Relaxed structures: amorphous SiO2/HfO2 with an oxide layer of 50% Ac and 50% Tm

Each slab has the added oxide between SiO2 below and HfO2 above. Learned potentials melted, quenched and relaxed it. DFT then relaxed only its middle, for up to 12 steps.

A slab (Ac4Hf24O108Si24Tm4), relaxed in r2SCAN:
164
Lattice="10.5 0 0 0 10.5 0 0 0 29" pbc="T T F"
O 8.869 8.301 5.058
O 10.175 5.834 5.179
O 0.759 0.532 5.315
O 6.502 7.397 5.305
O 6.655 10.052 5.308
O 6.299 2.237 5.444
O 0.396 3.266 5.361
O 8.28 4 5.459
O 0.887 8.255 5.619
Si 10.03 7.358 5.745
Si 7.415 8.677 5.702
Si 9.808 4.388 5.853
O 5.803 4.938 5.857
Si 6.811 3.659 6.051
Si 0.844 1.93 6.165
Si 6.358 0.833 6.289
Si 0.954 9.727 6.301
Si 6.037 6.415 6.5
O 2.39 1.992 6.729
O 4.859 0.7 7.005
O 2.43 9.941 6.969
O 4.779 7.23 7.142
O 7.738 0.859 7.187
O 9.678 7.114 7.309
O 7.6 8.695 7.344
O 10.159 9.803 7.323
Si 3.263 0.778 7.439
O 10.222 1.77 7.365
O 9.866 4.404 7.468
O 6.827 3.411 7.647
O 7.197 6.24 7.659
Si 9.21 0.554 7.834
Si 8.287 7.394 8.077
O 2.878 5.903 8.209
O 4.265 3.652 8.466
Si 3.914 7.117 8.485
O 1.508 3.806 8.783
O 2.794 8.266 8.839
Si 5.801 3.175 8.927
O 3.229 0.869 9.05
Si 10.463 4.286 8.977
Si 2.968 4.471 8.983
O 9.044 0.588 9.409
O 5.916 1.686 9.467
O 8.621 7.616 9.619
O 4.969 7.361 9.67
O 9.737 3.138 9.881
O 10.326 5.655 9.898
Ac 5.647 9.849 9.989
O 6.137 4.296 10.064
O 0.624 8.206 10.241
O 0.907 1.116 10.342
Si 9.873 1.603 10.374
Si 2.229 8.294 10.354
Si 2.474 0.802 10.518
Si 9.92 7.139 10.494
O 3.057 4.696 10.592
O 2.775 9.719 10.915
O 7.518 9.695 11.267
O 2.739 7.16 11.415
Si 6.282 5.004 11.473
O 3.184 1.632 11.647
O 7.235 6.25 11.579
O 9.169 1.376 11.803
Si 3.294 5.69 11.822
O 9.721 7.28 12.122
Si 8.014 0.302 12.281
O 4.878 5.474 12.257
O 6.676 1.198 12.612
O 6.95 3.911 12.552
O 1.265 9.96 13.24
O 2.665 5.262 13.254
Si 6.454 2.59 13.395
Tm 8.265 6.138 13.364
Hf 10.368 8.815 13.642
O 8.686 10.098 13.597
O 4.926 2.855 13.802
Ac 3.036 0.971 13.93
O 9.454 4.509 14.111
O 4.893 9.754 14.12
O 0.605 7.076 14.547
Tm 4.482 4.819 14.594
Tm 1.009 4.96 14.607
O 7.409 2.418 14.734
O 2.002 3.115 15.027
O 6.712 5.227 15.093
O 8.403 7.381 15.101
O 4.619 7.122 15.318
Si 4.728 8.79 15.335
O 10.267 9.33 15.639
Hf 8.306 3.988 15.651
Ac 8.441 0.342 16.006
O 3.252 9.031 16.067
O 2.533 5.319 16.342
O 4.556 3.481 16.416
Hf 10.272 7.44 16.369
O 5.932 8.935 16.509
O 2.401 1.162 16.684
O 10.081 5.216 16.659
Tm 6.959 6.876 16.671
O 9.026 2.605 16.894
Hf 2.481 3.122 16.954
Hf 3.296 7.05 17.052
O 1.432 7.838 17.52
O 7.488 4.671 17.621
O 8.779 7.574 17.662
O 4.93 5.99 17.794
Hf 2.395 9.969 17.762
Hf 5.463 4.122 17.998
O 7.316 0.177 18.184
O 4.254 0.474 18.215
O 0.493 10.495 18.273
O 0.893 3.097 18.432
Hf 9.566 4.214 18.429
O 3.777 8.475 18.539
Hf 5.633 9.38 18.572
O 3.651 3.334 18.833
O 6.663 7.877 19.161
O 6.077 2.732 19.459
Hf 0.399 1.385 19.607
O 9.145 2.603 19.63
Hf 7.585 1.362 19.74
Hf 4.207 1.65 19.756
Ac 8.899 7.907 19.909
O 9.418 5.424 20.018
O 2.339 0.685 20.08
O 9.268 0.128 20.293
O 5.799 0.202 20.285
O 0.574 1.478 21.873
O 4.077 1.473 21.872
O 7.582 1.477 21.876
O 0.577 6.729 21.885
O 4.079 6.724 21.881
O 7.585 6.726 21.881
O 0.581 4.201 22.081
O 4.077 4.197 22.07
O 7.582 4.2 22.076
O 0.581 9.448 22.073
O 4.082 9.446 22.067
O 7.585 9.449 22.07
Hf 2.332 0.063 22.352
Hf 5.833 0.064 22.356
Hf 9.332 0.068 22.359
Hf 2.33 5.315 22.368
Hf 5.83 5.314 22.362
Hf 9.331 5.318 22.369
Hf 0.579 2.726 23.463
Hf 4.078 2.726 23.458
Hf 7.58 2.728 23.462
Hf 0.582 7.982 23.468
Hf 4.083 7.98 23.462
Hf 7.584 7.98 23.463
O 2.327 1.433 23.823
O 5.829 1.433 23.829
O 9.329 1.435 23.833
O 2.332 6.687 23.839
O 5.834 6.684 23.833
O 9.331 6.688 23.843
O 2.331 3.874 23.895
O 5.826 3.875 23.885
O 9.329 3.877 23.895
O 2.335 9.129 23.886
O 5.833 9.127 23.884
O 9.333 9.131 23.89

A slab (Ac4Hf24O108Si24Tm4), relaxed in r2SCAN:
164
Lattice="10.5 0 0 0 10.5 0 0 0 29" pbc="T T F"
O 4.819 0.511 5.064
O 2.461 5.691 5.227
O 5.513 8.206 5.216
O 1.726 8.403 5.331
O 7.354 10.024 5.332
O 10.147 10.12 5.304
O 2.208 0.648 5.392
O 3.628 3.132 5.418
O 5.112 5.533 5.404
O 7.657 6.452 5.369
O 10.402 6.494 5.598
Si 3.611 1.467 5.74
Si 5.764 9.775 5.659
Si 3.704 4.766 5.83
Si 6.106 6.777 5.808
Si 1.202 9.896 5.81
Si 1.471 6.856 5.865
Si 8.765 9.824 6.148
Si 8.962 6.721 6.34
O 8.879 8.307 6.745
O 8.666 0.412 7.338
O 3.866 1.414 7.341
O 5.441 9.821 7.266
O 6.324 6.992 7.413
O 1.096 9.805 7.415
O 8.414 3.063 7.486
O 3.632 4.993 7.451
O 1.766 6.825 7.474
O 8.94 5.704 7.619
Si 7.987 1.631 8.135
Si 5.03 0.634 8.158
O 6.371 1.542 8.208
Si 3.048 6.274 8.296
Si 8.961 4.293 8.416
O 4.09 7.516 8.494
O 0.04 3.918 8.777
Si 5.591 6.94 8.811
Si 1.074 9.379 8.957
O 5.267 5.553 9.486
O 2.152 5.695 9.547
O 4.519 0.431 9.675
O 8.513 1.412 9.652
O 8.065 4.383 9.708
O 6.612 7.805 9.737
O 10.378 9.02 9.848
O 2.425 9.509 9.801
Si 1.027 4.555 9.953
Si 3.732 9.958 10.691
O 2.019 3.579 10.859
O 10.424 5.145 11.009
O 6.98 10.117 10.98
Si 8.036 0.867 11.087
Si 6.335 8.649 11.091
O 4.703 8.757 11.124
Ac 6.647 5.19 11.277
O 7.167 2.127 11.759
O 9.227 0.456 12.032
O 3.239 0.068 12.122
Si 2.809 4.166 12.191
O 4.383 4.527 12.227
O 6.833 7.713 12.297
Si 0.127 5.535 12.569
Ac 0.091 9.216 12.592
O 1.815 5.511 12.676
O 9.892 6.927 12.853
Si 7.027 2.512 13.305
O 2.647 3.27 13.528
O 7.063 4.105 13.586
O 10.233 4.441 13.735
Si 3.009 10.123 13.71
O 5.578 1.992 13.903
O 3.136 8.565 13.994
O 1.542 0.144 14.092
O 8.136 1.949 14.308
Ac 7.373 7.724 14.615
Tm 4.747 4.06 14.721
O 6.659 10.147 14.653
O 9.247 9.394 14.783
O 3.988 0.327 14.88
Tm 1.843 4.785 14.858
O 3.707 5.866 14.939
Si 5.551 0.745 14.996
Tm 8.831 3.833 15.266
O 8.886 6.119 15.633
O 1.059 6.92 15.565
Hf 8.494 0.414 15.699
Tm 3.251 7.578 15.882
O 3.12 3.464 16.01
Ac 1.824 1.471 16.24
O 9.788 1.866 16.17
O 6.385 4.555 16.174
Si 10.303 6.298 16.338
O 5.499 7.928 16.282
O 6.042 1.346 16.413
O 0.236 4.622 16.46
O 8.103 9.983 17.497
O 2.44 6.191 17.818
O 3.79 1.22 17.986
O 7.519 6.599 17.991
O 10.232 6.585 17.952
O 1.783 10.014 17.962
O 7.592 3.013 18.079
Hf 6.41 4.799 18.102
Hf 5.956 8.045 18.157
Hf 5.86 1.627 18.425
O 1.583 2.913 18.367
Hf 1.064 4.782 18.37
O 3.976 8.405 18.475
O 4.958 3.498 18.709
O 5.867 10.029 18.836
O 5.135 6.259 18.929
O 9.744 0.97 19.444
Hf 3.658 10.231 19.389
Hf 3.26 2.757 19.536
Hf 8.809 6.608 19.502
Hf 3.283 6.74 19.483
Hf 0.669 9.977 19.506
Hf 8.08 10.012 19.46
Hf 8.835 2.883 19.625
O 9.961 4.617 19.578
O 9.681 8.616 19.56
O 7.322 1.39 20.035
O 2.398 4.801 20.018
O 7.5 4.799 20.009
O 7.267 8.159 20.017
O 2.049 1.015 20.119
O 2.071 8.418 20.106
O 4.666 1.349 20.175
O 3.341 3.014 21.685
O 8.594 3.015 21.703
O 3.337 6.513 21.684
O 8.589 6.518 21.702
O 3.342 10.027 21.686
O 8.598 10.024 21.703
O 0.811 3.015 21.889
O 6.068 3.017 21.895
O 0.809 6.514 21.885
O 6.063 6.519 21.889
O 0.814 10.016 21.89
O 6.069 10.019 21.894
Hf 1.929 1.267 22.171
Hf 7.183 1.268 22.188
Hf 1.925 4.765 22.168
Hf 7.179 4.767 22.185
Hf 1.924 8.265 22.167
Hf 7.178 8.268 22.186
Hf 4.588 3.016 23.275
Hf 9.846 3.012 23.285
Hf 4.587 6.516 23.273
Hf 9.843 6.513 23.284
Hf 4.591 10.02 23.273
Hf 9.848 10.015 23.286
O 3.298 1.271 23.646
O 3.294 4.768 23.642
O 3.295 8.269 23.636
O 0.495 1.264 23.706
O 5.738 1.267 23.707
O 8.552 1.267 23.664
O 0.491 4.763 23.703
O 5.734 4.769 23.703
O 8.548 4.766 23.659
O 0.491 8.261 23.701
O 5.733 8.267 23.704
O 8.548 8.267 23.659

A slab (Ac4Hf24O108Si24Tm4), relaxed in r2SCAN:
164
Lattice="10.5 0 0 0 10.5 0 0 0 29" pbc="T T F"
O 3.032 5.545 5.195
O 1.016 7.548 5.23
O 3.666 2.724 5.272
O 10.329 9.98 5.42
O 8.821 7.913 5.496
O 6.169 8.656 5.62
O 4.324 0.111 5.657
O 1.853 0.997 5.803
O 9.912 2.078 5.917
O 6.963 6.157 5.86
Si 2.386 6.914 5.877
O 3.54 8.05 5.858
Si 10.304 8.427 5.898
Si 3.625 4.202 5.962
Si 3.38 1.358 6.124
Si 0.332 0.782 6.239
Si 7.364 7.682 6.164
Si 4.714 9.126 6.201
O 7.902 3.769 6.348
O 5.187 4.408 6.329
O 10.488 4.592 6.64
Si 6.7 4.818 6.706
Si 9.413 3.357 6.784
O 2.556 3.998 7.185
O 1.871 6.428 7.361
O 10.494 8.426 7.529
Si 1.29 4.928 7.597
O 3.558 1.579 7.731
O 0.295 0.471 7.842
O 7.48 7.823 7.763
O 4.841 9.188 7.803
O 9.469 2.91 8.345
O 6.757 5.049 8.317
Si 10.331 9.633 8.618
O 4.723 3.605 8.945
Si 4.112 2.119 9.136
O 0.831 4.642 9.106
O 8.806 9.656 9.121
Si 7.772 8.395 9.234
Si 5.01 9.771 9.259
O 5.167 0.888 9.532
Si 10.182 3.616 9.643
Si 5.766 4.722 9.564
O 6.414 9.203 9.854
O 0.797 9.37 9.894
O 5.233 6.084 10.132
O 8.135 7.243 10.22
O 3.83 9.27 10.238
O 2.99 2.086 10.289
O 0.41 2.496 10.534
O 9.269 4.467 10.675
O 6.566 4.067 10.866
O 7.734 1.602 11.02
Si 1.741 2.043 11.301
Si 0.9 9.564 11.48
Tm 6.624 6.802 11.628
Tm 6.467 0.133 11.823
O 1.366 0.57 11.846
Si 7.017 2.8 11.796
Si 3.75 8.976 11.831
O 4.396 7.521 12.117
O 2.166 8.748 12.194
Si 9.076 4.689 12.262
O 7.173 8.716 12.411
O 10.201 9.033 12.364
O 5.824 2.126 12.642
O 2.06 2.877 12.637
O 4.457 10.125 12.681
O 8.272 5.961 12.788
O 8.184 3.411 12.859
O 3.402 5.1 12.866
O 10.492 4.652 13.041
Si 4.147 6.462 13.348
Si 2.846 3.815 13.688
Hf 8.646 9.166 13.662
O 5.655 6.124 13.752
O 7.465 0.314 13.95
O 3.243 7.218 14.445
Tm 1.607 8.882 14.525
O 3.813 3.039 14.649
Si 0.292 5.084 14.579
O 1.802 4.462 14.837
Ac 4.935 1.089 14.931
O 0.466 6.634 14.901
O 10.158 10.081 14.895
Ac 8.809 1.924 15.056
O 8.342 7.947 15.088
Ac 7.446 5.786 15.281
O 9.738 4.28 15.547
O 3.039 10.03 15.557
O 6.681 3.147 15.799
Tm 2.514 6.22 16.192
O 1.661 8.064 16.575
Ac 9.731 8.8 17.081
O 4.035 5.213 17.421
O 8.428 2.311 17.518
O 7.557 7.415 17.494
O 4.572 7.83 17.523
Hf 2.95 9.323 17.541
O 1.141 2.58 17.64
O 7.779 10.213 17.555
O 4.82 10.419 17.556
O 4.585 2.607 17.711
O 8.123 4.848 17.692
O 1.148 5.145 17.652
O 1.179 10.344 17.677
Hf 6.55 3.403 17.793
Hf 9.938 3.693 18.016
Hf 2.844 3.605 18.122
Hf 6.245 8.886 18.103
O 9.793 7.281 19.031
O 2.614 7.441 19.016
Hf 7.921 6.28 19.148
Hf 4.453 6.366 19.103
Hf 8.233 0.915 19.172
Hf 1.08 1.041 19.213
Hf 4.64 1.097 19.229
O 6.509 2.093 19.309
Hf 1 6.325 19.312
O 6.169 4.897 19.369
O 2.856 2.183 19.536
O 9.889 2.215 19.457
O 2.995 10.165 19.54
O 6.198 7.444 19.576
O 9.819 10.169 19.635
O 9.864 4.84 19.671
O 2.837 4.906 19.7
O 6.312 10.126 19.712
O 1.071 0.77 21.314
O 4.578 0.772 21.308
O 8.081 0.766 21.317
O 1.067 6.017 21.314
O 4.577 6.017 21.31
O 8.073 6.016 21.314
O 1.071 3.492 21.502
O 4.574 3.495 21.503
O 8.072 3.488 21.503
O 1.076 8.745 21.505
O 4.58 8.747 21.494
O 8.082 8.742 21.505
Hf 2.822 4.613 21.796
Hf 6.325 4.613 21.797
Hf 9.821 4.612 21.796
Hf 2.829 9.864 21.792
Hf 6.332 9.864 21.792
Hf 9.828 9.865 21.803
Hf 1.074 2.028 22.895
Hf 4.576 2.03 22.892
Hf 8.074 2.028 22.898
Hf 1.072 7.279 22.894
Hf 4.575 7.282 22.887
Hf 8.075 7.277 22.895
O 2.83 0.74 23.259
O 6.326 0.741 23.261
O 9.829 0.739 23.274
O 2.823 3.181 23.323
O 6.323 3.182 23.327
O 9.822 3.18 23.323
O 2.823 5.992 23.26
O 6.326 5.991 23.266
O 9.823 5.988 23.266
O 2.829 8.431 23.317
O 6.323 8.432 23.317
O 9.825 8.43 23.33

A slab (Ac4Hf24O108Si24Tm4), relaxed in r2SCAN:
164
Lattice="10.5 0 0 0 10.5 0 0 0 30" pbc="T T F"
O 9.397 2.346 5.48
O 0.727 4.237 5.514
O 8.346 4.826 5.487
Si 9.644 3.925 5.882
O 1.41 1.772 5.95
O 10.32 10.194 5.971
O 6.551 6.678 6.094
O 3.377 3.662 6.158
Si 10.37 1.303 6.266
Si 1.814 3.294 6.36
O 2.364 9.515 6.475
Si 7.235 5.285 6.604
O 6.019 4.172 6.749
O 4.699 8.564 6.699
Si 0.819 9.331 6.926
O 4.219 6.012 7.019
Si 4.443 4.417 7.141
Si 5.361 7.169 7.086
O 0.429 7.787 7.254
O 9.6 4.135 7.469
Si 3.451 9.07 7.603
O 9.992 1.498 7.848
O 1.483 3.366 7.958
O 7.773 5.666 8.113
O 2.749 7.837 8.441
O 0.869 9.965 8.426
Si 0.24 4.218 8.588
Si 1.226 7.245 8.603
O 5.928 7.349 8.614
O 4.053 10.207 8.606
O 4.112 3.984 8.666
O 0.948 5.666 8.699
Si 10.428 0.563 9.101
Si 7.081 6.401 9.351
O 6.383 0.263 9.457
O 9.009 10.449 9.674
O 0.326 7.849 9.825
Si 4.862 10.381 9.947
O 10.034 3.793 9.954
Si 4.609 4.753 10.074
O 6.199 5.299 10.191
O 0.753 1.17 10.347
Si 7.679 0.498 10.43
O 3.847 6.182 10.36
O 8.24 6.997 10.369
O 4.104 1.159 10.507
O 8.089 2.063 10.864
O 4.597 9.001 10.907
Si 9.753 7.488 10.969
O 4.574 3.663 11.243
Si 9.218 3.272 11.254
Si 3.988 7.464 11.391
Si 4.036 2.185 11.751
O 7.05 10.406 11.799
Si 1.051 1.601 11.912
O 0.038 6.368 11.875
O 2.45 7.724 11.94
O 9.498 8.761 11.928
O 2.459 2.387 12.029
O 8.306 4.308 12.016
O 10.329 2.636 12.255
O 5.101 7.14 12.533
Si 1.502 6.455 12.644
O 4.982 1.486 12.826
O 2.399 5.179 12.813
Tm 6.782 5.569 12.797
O 1.098 0.416 12.992
Tm 7.142 1.911 13.154
Tm 5.674 9.425 13.155
O 8.864 0.45 13.433
Si 8.897 9.341 13.354
O 7.561 8.466 13.706
O 6.13 3.85 13.752
Tm 1.622 9.209 14.043
O 1.323 7.085 14.141
O 3.795 9.184 14.332
O 9.967 9.03 14.573
O 6.463 0.353 14.656
O 7.318 5.915 14.784
O 8.211 2.6 14.882
Ac 3.328 5.612 15.093
Ac 9.853 1.039 15.561
Hf 7.01 4.062 15.6
O 4.197 1.195 15.927
Si 5.783 0.83 16.004
Ac 8.624 7.448 16.159
Hf 3.749 9.293 16.323
O 1.788 9.939 16.336
O 2.346 3.316 16.409
O 5.08 4.43 16.364
O 3.979 7.415 16.566
O 8.626 4.617 16.702
O 6.322 2.161 16.766
O 8.832 9.807 17.045
O 5.632 9.984 16.99
O 1.978 5.772 17.175
Hf 4.31 2.846 17.25
Si 1.784 4.259 17.672
O 7.361 6.283 18.34
O 10.076 6.662 18.258
O 0.039 1.153 18.367
O 0.392 3.855 18.42
O 3.502 1.278 18.544
Hf 8.99 5.023 18.549
O 3.379 9.234 18.498
Hf 1.757 10.478 18.518
O 3.12 4.005 18.679
O 7.095 0.549 18.947
Hf 5.182 10.225 19.047
Hf 9.01 10.164 18.969
Ac 3.65 6.729 19.158
O 5.403 3.01 19.262
O 0.489 9.172 19.285
O 5.668 8.479 19.632
O 8.628 3.335 19.716
O 8.562 8.551 19.991
Hf 7.011 2.163 20.135
Hf 0.082 2.421 20.108
Hf 7.031 7.091 20.124
Hf 10.449 7.38 20.104
Hf 3.383 2.483 20.25
O 1.804 0.904 20.421
O 1.637 6.422 20.474
O 8.965 0.978 20.61
O 5.455 5.94 20.62
O 8.871 6.001 20.581
O 5.185 0.913 20.667
O 1.696 3.384 20.666
O 0.037 2.068 22.244
O 3.543 2.064 22.241
O 7.043 2.066 22.242
O 0.035 7.319 22.256
O 3.542 7.316 22.253
O 7.043 7.318 22.255
O 0.045 4.793 22.449
O 3.545 4.791 22.445
O 7.046 4.791 22.447
O 0.044 10.04 22.442
O 3.544 10.037 22.439
O 7.045 10.038 22.442
Hf 1.794 0.653 22.725
Hf 5.296 0.652 22.725
Hf 8.794 0.656 22.727
Hf 1.794 5.905 22.739
Hf 5.296 5.904 22.738
Hf 8.794 5.909 22.742
Hf 0.045 3.317 23.831
Hf 3.545 3.315 23.828
Hf 7.046 3.315 23.83
Hf 0.043 8.572 23.837
Hf 3.544 8.571 23.834
Hf 7.044 8.57 23.836
O 1.793 2.023 24.195
O 5.294 2.022 24.197
O 8.793 2.023 24.202
O 1.791 7.276 24.209
O 5.293 7.275 24.21
O 8.791 7.276 24.217
O 1.798 4.463 24.262
O 5.295 4.462 24.26
O 8.796 4.464 24.263
O 1.795 9.718 24.256
O 5.293 9.718 24.256
O 8.794 9.72 24.259

A slab (Ac4Hf24O108Si24Tm4), relaxed in r2SCAN:
164
Lattice="10.5 0 0 0 10.5 0 0 0 30" pbc="T T F"
O 6.332 1.3 5.448
O 9.19 0.723 5.469
O 3.861 0.31 5.612
O 1.359 10.039 5.695
O 3.289 8.157 5.875
O 3.444 5.372 6.028
Si 7.74 1.018 6.223
Si 10.483 0.13 6.34
Si 4.929 1.329 6.302
Si 2.856 9.693 6.258
O 4.402 2.863 6.382
Si 3.821 6.833 6.654
O 5.456 6.79 6.672
O 7.414 4.981 6.941
O 1.947 3.514 7.027
Si 3.469 4.04 6.978
O 8.003 7.577 7.037
O 7.447 10.14 7.004
O 0.426 1.409 7.21
O 7.867 2.301 7.209
O 9.841 3.925 7.175
O 9.927 9.384 7.213
Si 6.879 6.454 7.366
Si 0.567 2.962 7.602
Si 8.284 3.799 7.637
Si 8.409 9.022 7.642
O 5.157 0.792 7.836
O 3.045 9.826 7.888
O 3.082 6.84 8.133
O 3.98 4.497 8.483
O 5.314 8.679 8.656
Si 4.472 10.071 8.661
O 6.716 6.516 8.985
O 0.556 2.949 9.22
O 8.104 3.951 9.229
O 8.279 9.181 9.234
Si 3.263 5.794 9.316
Si 5.707 7.488 9.765
O 10.241 0.215 10.006
O 1.814 5.722 10.009
O 4.081 0.129 10.145
O 10.49 7.863 10.098
Si 0.296 1.723 10.294
O 4.346 6.62 10.278
Si 9.537 9.219 10.338
Si 8.888 3.974 10.673
O 9.826 5.294 10.757
Si 0.532 6.451 10.82
O 1.765 1.471 10.918
O 9.691 2.581 11.177
O 6.197 8.04 11.164
Si 3.121 0.707 11.345
O 7.669 4.023 11.733
O 8.986 9.206 11.834
O 0.976 6.692 12.315
Tm 4.277 8.306 12.325
O 2.847 9.941 12.291
O 3.85 1.759 12.361
O 5.648 9.949 12.851
Si 6.911 3.388 13
O 5.36 3.801 12.961
O 2.69 4.169 12.997
Tm 7.504 8.193 12.989
O 7.07 1.758 13.127
Si 3.874 3.175 13.28
O 5.586 7.2 13.639
Si 6.487 0.395 13.828
O 8.436 6.58 14.092
Ac 0.866 5.16 14.213
Tm 3.417 0.306 14.338
O 7.641 3.977 14.316
Ac 9.964 0.856 14.416
O 7.735 9.976 14.372
O 3.752 8.663 14.465
O 3.876 2.542 14.771
O 1.531 0.296 14.912
Si 4.896 7.677 15.038
Si 7.961 5.403 15.079
O 5.677 0.651 15.227
O 10.383 3.049 15.158
O 4.289 6.492 15.937
O 6.652 5.576 15.985
O 6.043 8.393 15.993
O 9.187 5.124 16.129
O 1.449 6.42 16.113
O 8.084 1.711 16.361
O 9.247 9.883 16.613
Hf 7.128 10.318 16.648
Ac 5.39 3.106 16.673
Hf 9.472 3.182 16.959
O 2.718 4.059 17.348
O 0.244 1.516 17.421
Hf 2.907 6.029 17.428
Hf 6.119 6.831 17.51
Ac 10.036 7.096 17.629
Si 10.03 0.128 17.84
O 5.96 0.899 17.949
O 5.093 5.06 18.152
O 7.296 8.818 18.161
O 4.389 7.564 18.272
O 0.204 3.955 18.403
O 7.762 6.243 18.446
O 0.491 9.454 18.433
O 7.892 3.407 18.605
O 1.516 6.684 18.707
Hf 1.815 2.826 18.79
O 4.039 2.56 18.901
O 8.926 0.475 19.049
Hf 4.962 0.985 19.724
O 3.948 9.891 19.673
O 1.558 1.078 19.791
Hf 4.615 4.409 20.025
Hf 8.097 5.062 20.042
Hf 7.936 2.017 20.102
O 9.706 6.159 20.147
Hf 7.741 9.183 20.064
O 3.448 5.999 20.157
Hf 4.206 7.923 20.183
Hf 1.015 9.823 20.341
O 6.759 0.323 20.455
O 2.376 3.715 20.538
O 6.058 2.796 20.644
O 6.212 5.401 20.606
Tm 1.233 5.704 20.568
O 9.253 3.302 20.801
O 6.119 8.261 20.756
O 2.301 8.38 20.827
O 9.641 8.984 20.765
O 0.83 1.758 22.397
O 4.326 1.759 22.399
O 7.829 1.758 22.398
O 0.83 7.009 22.401
O 4.327 7.008 22.402
O 7.826 7.01 22.402
O 0.827 4.28 22.59
O 4.328 4.28 22.595
O 7.828 4.28 22.593
O 0.827 9.53 22.593
O 4.33 9.533 22.591
O 7.827 9.53 22.596
Hf 2.577 3.162 22.883
Hf 6.077 3.163 22.883
Hf 9.578 3.162 22.882
Hf 2.579 8.413 22.886
Hf 6.076 8.411 22.888
Hf 9.578 8.412 22.887
Hf 0.828 0.497 23.979
Hf 4.329 0.497 23.98
Hf 7.828 0.496 23.981
Hf 0.828 5.746 23.98
Hf 4.327 5.746 23.983
Hf 7.828 5.746 23.981
O 6.079 1.78 24.35
O 2.576 1.786 24.355
O 9.577 1.782 24.351
O 2.575 4.595 24.409
O 6.079 4.591 24.412
O 9.578 4.593 24.41
O 2.577 7.037 24.358
O 6.075 7.032 24.358
O 9.578 7.033 24.355
O 2.579 9.847 24.408
O 6.077 9.84 24.417
O 9.578 9.843 24.413

A slab (Ac4Hf24O108Si24Tm4), relaxed in r2SCAN:
164
Lattice="10.5 0 0 0 10.5 0 0 0 29" pbc="T T F"
O 3.067 4.83 5.011
O 5.625 4.54 5.131
O 4.667 7.1 5.08
O 2.52 8.545 5.207
O 5.421 1.825 5.392
O 1.335 2.779 5.421
Si 4.436 5.567 5.525
O 0.04 7.7 5.541
O 4.965 9.688 5.524
O 0.708 10.421 5.464
O 9.241 5.176 5.652
Si 4.02 8.399 5.816
O 3.071 0.876 5.913
O 7.597 3.036 5.89
Si 1.106 8.886 5.924
Si 1.522 1.25 6.027
Si 5.995 3.208 5.996
Si 2.011 4.146 6.053
Si 4.64 0.647 6.158
Si 10.241 6.297 6.319
O 1.077 5.396 6.507
Si 8.636 4.002 6.621
O 4.352 5.691 7.146
O 9.753 3.099 7.362
O 2.792 3.655 7.407
O 3.855 8.33 7.445
O 5.402 3.393 7.521
O 1.115 1.322 7.572
O 1.316 8.785 7.551
O 5.012 0.699 7.742
O 9.558 6.74 7.739
O 7.817 4.798 7.777
Si 4.153 4.334 8.005
Si 10.461 2.067 8.38
Si 2.661 8.774 8.468
Si 8.626 5.834 8.707
O 3.06 10.156 9.171
Si 4.499 0.454 9.284
O 9.595 1.016 9.292
O 0.661 2.998 9.549
O 4.092 4.674 9.537
O 7.646 6.837 9.529
O 2.429 7.577 9.534
O 9.493 4.955 9.745
O 4.044 1.845 10.119
O 5.597 10.237 10.158
Si 10.233 3.819 10.595
Si 9.487 1.088 10.935
Si 4.471 5.162 10.99
O 5.914 5.776 11.078
Si 7.224 6.769 11.108
Si 2.373 7.505 11.137
O 9.171 2.69 11.236
O 3.182 6.04 11.547
O 8.427 0.11 11.596
O 0.435 0.647 11.678
Si 4.068 2.189 11.704
O 3.433 8.613 11.672
O 0.969 7.566 11.84
O 4.258 3.841 11.939
O 0.453 4.343 11.914
O 8.53 6.259 11.891
O 6.861 8.081 11.974
Tm 6.328 10.185 12.123
O 2.5 2.198 12.38
O 5.086 1.385 12.583
Si 1.49 0.985 12.87
Tm 2.244 4.536 12.936
Ac 9.467 8.511 12.966
Si 3.429 8.99 13.248
O 2.405 10.262 13.366
Ac 8.603 4.66 13.603
O 4.949 9.138 13.704
O 6.173 5.745 13.848
O 0.591 1.446 14.143
O 2.831 7.726 14.059
O 7.429 9.76 14.233
O 0.986 5.77 14.291
Hf 6.404 7.625 14.432
O 7.314 2.978 14.617
O 8.335 7.039 14.756
O 3.071 4.133 14.916
Si 1.526 7.247 14.876
O 0.342 8.284 14.985
O 10.372 3.699 15.233
Tm 7.29 1.07 15.461
Si 0.185 2.124 15.566
Ac 5.455 4.399 15.727
Hf 1.527 4.614 16.05
O 5.665 7.072 16.139
O 9.384 1.429 16.232
O 2.104 6.607 16.249
O 5.696 2.008 16.564
O 1.458 2.356 16.571
Ac 9.14 7.003 17.21
O 0.675 5.167 17.846
O 7.071 5.422 17.881
O 7.429 0.275 17.974
O 4.056 5.514 18.004
O 7.293 8.19 18.001
O 0.479 8.04 18.144
O 3.982 8.317 18.074
O 0.441 0.181 18.178
Hf 5.619 7.094 18.226
O 3.886 0.709 18.324
Hf 9.202 1.324 18.405
Tm 2.286 7.032 18.374
Hf 1.997 1.488 18.503
Hf 5.845 1.562 18.473
O 7.78 2.735 18.718
O 0.088 2.586 19.108
O 2.487 3.285 19.207
O 5.454 3.239 19.485
Hf 7.302 4.464 19.602
Hf 0.541 4.398 19.69
Hf 3.958 4.528 19.737
Hf 0.379 9.287 19.722
Hf 7.44 9.355 19.698
Hf 3.941 9.562 19.701
O 9.114 8.308 19.934
O 5.653 8.367 19.935
O 9.187 5.217 19.993
O 2.24 8.461 20.011
O 9.1 0.359 20.148
O 5.687 5.733 20.15
O 5.749 0.38 20.169
O 2.122 0.475 20.22
O 2.172 5.655 20.179
O 0.425 4.47 21.84
O 3.922 4.468 21.841
O 7.422 4.469 21.839
O 0.424 9.72 21.838
O 3.922 9.719 21.839
O 7.424 9.72 21.837
O 0.425 1.747 22.033
O 3.924 1.746 22.034
O 7.423 1.746 22.032
O 0.425 6.997 22.033
O 3.924 6.995 22.036
O 7.425 6.996 22.032
Hf 2.174 0.633 22.323
Hf 5.673 0.633 22.322
Hf 9.174 0.634 22.321
Hf 2.173 5.882 22.325
Hf 5.674 5.882 22.324
Hf 9.175 5.883 22.324
Hf 0.425 3.218 23.422
Hf 3.924 3.218 23.424
Hf 7.424 3.218 23.423
Hf 0.424 8.47 23.423
Hf 3.925 8.469 23.424
Hf 7.425 8.469 23.42
O 2.175 2.071 23.847
O 5.674 2.073 23.847
O 9.174 2.071 23.846
O 2.171 4.513 23.799
O 5.674 4.514 23.799
O 9.174 4.512 23.796
O 2.174 7.322 23.849
O 5.676 7.324 23.846
O 9.174 7.322 23.848
O 2.172 9.764 23.797
O 5.675 9.764 23.796
O 9.172 9.763 23.794
